Hexagonal Nb4P2O from first principles

Nb4P2O was modelled from V4P2O (P-6m2; itself a randomly generated crystal) by replacing V by Nb.

The geometry is from PBEsol (GPAW, 800 eV cutoff) under symmetry constraints. Values from r2SCAN (VASP) follow a separate relaxation.

Computing times, on virtual CPUs of a shared server
Method | k-points | One run
PBEsol (GPAW) | 11×11×4 | 2.5 min on 8 CPUs
r2SCAN (VASP) | 11×11×4 | not given
One run is the wall time to compute the 7-atom cell from scratch, at fixed geometry with those k-points, plus any analysis of its bands, orbitals and charges, which differs between methods.

The cell's proportions changed by 24% as it relaxed. A machine-learned potential finds that this structure, once disturbed, distorts and gains at least 94 meV per atom. The density of states is a broadened average over interpolated bands, and can be 20% or more from the value at the Fermi level itself. The formation energy's elemental references include orthorhombic P.

The crystal is hexagonal (P-6m2). Its primitive cell in extended XYZ format, in Å:
7
Lattice="3.4677 0 0 -1.7339 3.0032 0 0 0 10.307" pbc="T T T"
O 1.734 1.001 5.153
P 0 2.002 8.763
P 0 2.002 1.544
Nb 0 0 0
Nb 1.734 1.001 7.294
Nb 0 2.002 5.153
Nb 1.734 1.001 3.013

Method | Formation energy (eV/atom) | Volume per atom (Å³) | Density of states at E_F (states/eV per atom)
PBEsol | −0.958 | 15.33 | 0.46
r2SCAN | −0.980 | 15.73 | 0.44

It has no band gap in PBEsol, and the states at the Fermi level are mainly Nb d. The machine-learned potential CHGNet 0.3.0 has no result, as it relaxes the parent to another structure.